Relaxed structures from a DFT study of InCl3 adsorbed on bare Mo(110)

They can include metastable forms and reference structures, such as a clean host or a free molecule. Learned potentials proposed many of the starting structures, and made any amorphous part.

A slab (Cl3InMo64), relaxed in r2SCAN+rVV10 with the first 32 atoms held:
68
Lattice="10.8912 0 0 -3.6304 10.2683 0 0 0 28" pbc="T T F"
Mo 0.908 1.284 5
Mo 3.63 1.284 5
Mo 6.353 1.284 5
Mo 9.076 1.284 5
Mo 0 3.851 5
Mo 2.723 3.851 5
Mo 5.446 3.851 5
Mo 8.168 3.851 5
Mo -0.908 6.418 5
Mo 1.815 6.418 5
Mo 4.538 6.418 5
Mo 7.261 6.418 5
Mo -1.815 8.985 5
Mo 0.908 8.985 5
Mo 3.63 8.985 5
Mo 6.353 8.985 5
Mo 0 0 7.223
Mo 2.723 0 7.223
Mo 5.446 0 7.223
Mo 8.168 0 7.223
Mo -0.908 2.567 7.223
Mo 1.815 2.567 7.223
Mo 4.538 2.567 7.223
Mo 7.261 2.567 7.223
Mo -1.815 5.134 7.223
Mo 0.908 5.134 7.223
Mo 3.63 5.134 7.223
Mo 6.353 5.134 7.223
Mo -2.723 7.701 7.223
Mo 0 7.701 7.223
Mo 2.723 7.701 7.223
Mo 5.446 7.701 7.223
Mo 3.643 1.279 9.434
Mo 6.335 1.284 9.441
Mo 2.718 3.848 9.443
Mo 5.453 3.844 9.448
Mo 4.541 6.418 9.441
Mo 7.264 6.395 9.445
Mo 0.912 9.007 9.428
Mo 0.916 1.278 9.453
Mo 9.068 1.286 9.462
Mo 8.161 3.843 9.458
Mo -0.026 3.865 9.48
Mo -0.907 6.422 9.465
Mo 1.807 6.426 9.453
Mo -1.808 8.984 9.469
Mo 3.63 8.99 9.455
Mo 6.367 8.985 9.46
Mo 5.42 0.003 11.575
Mo 10.818 0.054 11.632
Mo -0.857 2.503 11.617
Mo 1.786 2.549 11.569
Mo 4.566 2.573 11.614
Mo 7.224 2.586 11.609
Mo 3.642 5.179 11.584
Mo 6.317 5.178 11.582
Mo 0.051 7.677 11.594
Mo 2.718 7.729 11.576
Mo 5.44 7.7 11.579
Mo 8.125 7.716 11.622
Mo -0.88 10.207 11.618
Mo 4.54 10.244 11.573
Mo 1.002 5.096 11.677
Mo 9.019 5.203 11.685
Cl 8.67 3.368 13.525
Cl -0.317 6.14 13.546
Cl -2.4 9.386 13.544
In 2.847 3.763 13.849

A slab (Cl3InMo64), relaxed in r2SCAN+rVV10 with the first 32 atoms held:
68
Lattice="10.8912 0 0 -3.6304 10.2683 0 0 0 28" pbc="T T F"
Mo 0.908 1.284 5
Mo 3.63 1.284 5
Mo 6.353 1.284 5
Mo 9.076 1.284 5
Mo 0 3.851 5
Mo 2.723 3.851 5
Mo 5.446 3.851 5
Mo 8.168 3.851 5
Mo -0.908 6.418 5
Mo 1.815 6.418 5
Mo 4.538 6.418 5
Mo 7.261 6.418 5
Mo -1.815 8.985 5
Mo 0.908 8.985 5
Mo 3.63 8.985 5
Mo 6.353 8.985 5
Mo 0 0 7.223
Mo 2.723 0 7.223
Mo 5.446 0 7.223
Mo 8.168 0 7.223
Mo -0.908 2.567 7.223
Mo 1.815 2.567 7.223
Mo 4.538 2.567 7.223
Mo 7.261 2.567 7.223
Mo -1.815 5.134 7.223
Mo 0.908 5.134 7.223
Mo 3.63 5.134 7.223
Mo 6.353 5.134 7.223
Mo -2.723 7.701 7.223
Mo 0 7.701 7.223
Mo 2.723 7.701 7.223
Mo 5.446 7.701 7.223
Mo 3.633 1.304 9.425
Mo 9.075 1.299 9.433
Mo -0.005 3.84 9.425
Mo 1.804 6.421 9.434
Mo 7.244 6.408 9.426
Mo 0.914 1.277 9.465
Mo 6.359 1.286 9.459
Mo 2.726 3.845 9.452
Mo 5.444 3.858 9.454
Mo 8.165 3.854 9.455
Mo -0.921 6.428 9.462
Mo 4.539 6.428 9.463
Mo -1.805 8.975 9.465
Mo 0.898 8.989 9.464
Mo 3.635 8.986 9.457
Mo 6.349 8.989 9.474
Mo 2.719 0.011 11.63
Mo 8.138 0.012 11.625
Mo 5.378 0.061 11.576
Mo 10.833 0.063 11.573
Mo 7.26 2.549 11.587
Mo -0.908 2.58 11.572
Mo 1.827 2.558 11.596
Mo 4.532 2.569 11.588
Mo 0.88 5.118 11.574
Mo 3.632 5.109 11.605
Mo 6.335 5.14 11.59
Mo 9.067 5.133 11.577
Mo 5.542 7.655 11.634
Mo 8.146 7.717 11.617
Mo 2.716 7.756 11.632
Mo 0.087 7.664 11.691
Cl -1.337 8.639 13.525
Cl 4.257 8.637 13.527
In 1.729 6.139 13.905
Cl 2.143 6.727 16.124

A slab (Cl3InMo64), relaxed in rev-vdW-DF2 with the first 32 atoms held:
68
Lattice="10.9054 0 0 -3.6351 10.2817 0 0 0 28.0364" pbc="T T F"
Mo 0.909 1.286 5.007
Mo 3.635 1.286 5.007
Mo 6.361 1.286 5.007
Mo 9.088 1.286 5.007
Mo 0 3.856 5.007
Mo 2.727 3.856 5.007
Mo 5.453 3.856 5.007
Mo 8.179 3.856 5.007
Mo -0.909 6.426 5.007
Mo 1.817 6.426 5.007
Mo 4.544 6.426 5.007
Mo 7.27 6.426 5.007
Mo -1.817 8.997 5.007
Mo 0.909 8.997 5.007
Mo 3.635 8.997 5.007
Mo 6.361 8.997 5.007
Mo 0 0 7.232
Mo 2.727 0 7.232
Mo 5.453 0 7.232
Mo 8.179 0 7.232
Mo -0.909 2.57 7.232
Mo 1.817 2.57 7.232
Mo 4.544 2.57 7.232
Mo 7.27 2.57 7.232
Mo -1.817 5.141 7.232
Mo 0.909 5.141 7.232
Mo 3.635 5.141 7.232
Mo 6.361 5.141 7.232
Mo -2.727 7.711 7.232
Mo 0 7.711 7.232
Mo 2.727 7.711 7.232
Mo 5.453 7.711 7.232
Mo 3.648 1.28 9.444
Mo 0.912 9.019 9.44
Mo 0.918 1.28 9.466
Mo 6.344 1.285 9.452
Mo 9.08 1.289 9.473
Mo 5.462 3.849 9.459
Mo 8.174 3.849 9.47
Mo -0.026 3.871 9.49
Mo 2.722 3.854 9.454
Mo -0.91 6.428 9.476
Mo 1.808 6.434 9.465
Mo 4.546 6.425 9.452
Mo 7.274 6.404 9.455
Mo -1.81 8.995 9.477
Mo 3.634 9.001 9.466
Mo 6.375 8.996 9.471
Mo 5.429 0.003 11.592
Mo 10.829 0.057 11.648
Mo -0.854 2.506 11.629
Mo 1.798 2.554 11.589
Mo 4.566 2.578 11.621
Mo 7.235 2.59 11.623
Mo 3.645 5.18 11.605
Mo 6.321 5.185 11.594
Mo 0.051 7.687 11.606
Mo 2.726 7.738 11.591
Mo 5.443 7.708 11.596
Mo 8.135 7.728 11.63
Mo -0.883 10.223 11.631
Mo 4.541 10.258 11.587
Mo 1.007 5.095 11.682
Mo 9.028 5.209 11.696
Cl 8.699 3.352 13.547
Cl -0.292 6.131 13.563
Cl -2.409 9.413 13.56
In 2.867 3.758 13.928

A slab (Cl3InMo64), relaxed in vdW-DF2 with the first 32 atoms held:
68
Lattice="11.1831 0 0 -3.7277 10.5435 0 0 0 28.7504" pbc="T T F"
Mo 0.932 1.318 5.134
Mo 3.727 1.318 5.134
Mo 6.523 1.318 5.134
Mo 9.319 1.318 5.134
Mo 0 3.954 5.134
Mo 2.796 3.954 5.134
Mo 5.592 3.954 5.134
Mo 8.387 3.954 5.134
Mo -0.932 6.59 5.134
Mo 1.864 6.59 5.134
Mo 4.66 6.59 5.134
Mo 7.456 6.59 5.134
Mo -1.864 9.226 5.134
Mo 0.932 9.226 5.134
Mo 3.727 9.226 5.134
Mo 6.523 9.226 5.134
Mo 0 0 7.417
Mo 2.796 0 7.417
Mo 5.592 0 7.417
Mo 8.387 0 7.417
Mo -0.932 2.636 7.417
Mo 1.864 2.636 7.417
Mo 4.66 2.636 7.417
Mo 7.456 2.636 7.417
Mo -1.864 5.272 7.417
Mo 0.932 5.272 7.417
Mo 3.727 5.272 7.417
Mo 6.523 5.272 7.417
Mo -2.796 7.907 7.417
Mo 0 7.907 7.417
Mo 2.796 7.907 7.417
Mo 5.592 7.907 7.417
Mo 0.942 1.313 9.71
Mo 3.738 1.31 9.688
Mo 6.509 1.32 9.696
Mo 9.311 1.323 9.715
Mo 5.598 3.947 9.7
Mo 8.384 3.95 9.727
Mo -0.025 3.965 9.739
Mo 2.792 3.95 9.697
Mo -0.934 6.592 9.735
Mo 1.855 6.595 9.711
Mo 4.66 6.587 9.696
Mo 7.454 6.571 9.687
Mo -1.856 9.224 9.728
Mo 0.936 9.246 9.682
Mo 3.727 9.232 9.708
Mo 6.541 9.227 9.713
Mo 5.565 0.006 11.887
Mo 11.094 0.077 11.946
Mo -0.861 2.545 11.932
Mo 1.847 2.638 11.895
Mo 4.687 2.645 11.908
Mo 7.405 2.646 11.93
Mo 3.725 5.306 11.917
Mo 6.48 5.312 11.885
Mo 0.069 7.899 11.915
Mo 2.796 7.942 11.881
Mo 5.583 7.89 11.883
Mo 8.347 7.9 11.928
Mo -0.884 10.486 11.924
Mo 4.651 10.511 11.877
Mo 1.055 5.218 11.974
Mo 9.216 5.378 11.976
Cl 8.948 3.372 13.94
Cl -2.501 9.655 13.941
Cl -0.234 6.288 13.96
In 3.014 3.804 14.387
